Relaxed structures from a DFT study of N on O's site in amorphous In-Ga-Zn oxide (In:Ga:Zn = 2:2:1)

They can include metastable forms and reference structures, such as a clean host or a free molecule. Learned potentials proposed many of the starting structures, and made any amorphous part.

A periodic cell (Ga28In28NO97Zn14, charge -1), relaxed in HSE06:
168
Lattice="12.9176 0 0 0 12.9176 0 0 0 12.9176" pbc="T T T"
O 7.645 7.881 0.052
O 4.914 0.849 0.171
Ga 8.568 11.575 0.21
O 0.838 11.456 0.255
Ga 9.175 3.462 0.42
Ga 1.402 6.819 0.42
In 1.12 0.568 0.551
O 3.87 3.801 0.602
In 4.387 5.861 0.661
In 9.126 6.538 0.708
O 0.895 2.609 0.804
O 1.943 8.553 0.762
Ga 11.81 11.083 0.91
O 10.686 2.377 1.033
O 7.695 0.036 1.055
O 11.891 0.078 1.145
In 12.194 3.971 1.055
O 12.574 6.296 1.104
O 9.933 10.728 1.111
Ga 3.749 9.35 1.305
O 10.161 4.816 1.442
O 7.692 2.81 1.488
O 4.886 7.813 1.48
O 4.756 11.135 1.459
Ga 6.683 7.984 1.628
O 2.397 5.801 1.715
Zn 4.146 0.172 1.816
In 2.356 3.6 1.976
O 7.55 6.416 2.245
O 10.18 7.678 2.246
O 2.3 0.433 2.314
Zn 9.312 9.395 2.35
Zn 1.171 9.237 2.474
O 12.444 10.244 2.464
O 7.336 9.403 2.567
In 6.94 4.307 2.727
O 5.076 5.129 2.736
Ga 11.77 6.926 2.737
O 0.473 4.286 2.805
In 7.508 1.076 2.856
In 11.364 1.183 2.936
O 2.956 9.772 2.905
In 6.059 11.031 3.06
O 5.516 0.369 3.172
O 9.436 0.605 3.428
Zn 10.09 4.538 3.36
O 0.345 7.708 3.623
O 3.2 2.638 3.763
In 1.643 6.059 3.844
O 11.028 2.985 3.876
O 9.924 10.405 3.932
Ga 2.023 1.2 3.958
O 11.48 5.705 4.124
Zn 8.116 6.797 4.113
O 3.35 7.2 4.139
Ga 11.817 10.659 4.111
O 6.839 2.634 4.182
O 8.377 4.779 4.208
Ga 4.825 6.162 4.24
O 0.275 1.763 4.258
O 7.481 11.814 4.34
Zn 5.065 1.779 4.419
Ga 12.656 3.686 4.494
Ga 9.282 12.08 4.475
O 11.887 12.469 4.458
O 6.242 7.266 4.655
In 3.52 9.203 4.825
O 5.119 10.499 4.831
O 1.393 4.411 5.142
O 9.379 7.407 5.343
O 1.657 9.796 5.509
O 1.922 0.334 5.618
O 11.76 9.609 5.597
Zn 3.172 3.563 5.719
O 4.492 5.086 5.738
Ga -0.001 0.43 5.81
In 8.158 3.416 5.796
In 9.534 9.355 5.766
Zn 10.594 5.912 5.937
In 0.269 8.178 6.015
O 4.384 1.889 6.194
In 6.47 11.33 6.201
O 9.579 11.712 6.226
O 1.653 6.685 6.304
O 11.944 4.13 6.351
Ga 6.234 7.945 6.358
O 6.862 0.456 6.547
O 9.502 2.013 6.539
O 7.429 9.35 6.597
O 4.447 8.394 6.747
O 9.266 4.824 7.002
O 6.505 3.56 7.125
Ga 1.337 10.625 7.125
O 12.287 1.494 7.219
O 11.818 6.926 7.206
O 12.902 11.874 7.163
In 3.229 0.518 7.304
Ga 10.964 2.868 7.308
In 0.759 4.961 7.279
Ga 5.492 5.079 7.293
O 6.798 6.426 7.301
Zn 11.091 11.172 7.443
Ga 5.989 1.824 7.491
O 2.421 3.65 7.537
In 8.821 0.291 7.614
In 3.153 7.081 7.753
O 10.139 9.498 7.792
O 2.752 11.462 7.878
O 1.01 8.999 7.964
O 5.476 11.132 7.989
Ga 8.287 5.735 8.266
Ga 10.716 7.83 8.346
O 4.779 1.04 8.671
O 4.57 5.836 8.674
In 8.086 9.439 8.724
O 7.549 1.556 8.84
O 9.02 7.328 8.766
N 8.05 11.54 8.786
O 10.686 12.52 8.844
In 12.591 0.382 9.039
O 1.91 1.086 8.976
O 1.665 6.217 8.98
In 4.014 10.207 8.962
O 10.485 3.108 9.107
Ga 2.006 2.967 9.163
O 0.313 3.751 9.199
In 6.311 12.612 9.313
O 7.737 4.685 9.7
In 0.683 7.868 9.714
O 3.736 8.312 9.7
Zn 8.609 2.869 9.794
O 11.615 8.234 9.892
Zn 5.374 7.033 10.09
O 6.609 8.615 10.067
Zn 9.367 11.742 10.149
O 0.8 11.925 10.248
Ga 11.875 3.277 10.33
Ga 2.451 12.794 10.386
O 3.926 11.686 10.5
O 2.877 3.625 10.614
Zn 2.261 5.436 10.735
O 9.13 9.617 10.798
O 12.134 1.496 10.853
O 1.573 9.287 10.915
O 6.58 12.759 11.292
Ga 6.863 4.687 11.371
Ga 10.686 8.872 11.383
O 6.03 3.028 11.55
O 0.683 6.527 11.538
Ga 3.11 8.501 11.543
Ga 7.508 9.056 11.613
Ga 0.597 10.661 11.569
O 5.622 5.969 11.725
O 8.94 2.28 11.814
O 2.454 0.942 11.859
O 11.617 4.204 11.887
O 9.694 12.341 11.882
In 4 2.46 11.973
Zn 11.802 6.115 11.991
O 3.086 6.719 12.074
O 11.842 10.091 12.137
O 10.369 7.285 12.156
In 10.735 1.087 12.334
In 5.213 11.591 12.331
O 4.198 9.64 12.402
In 6.985 1.448 12.518
O 8.221 4.885 12.603
O 7.122 10.539 12.608
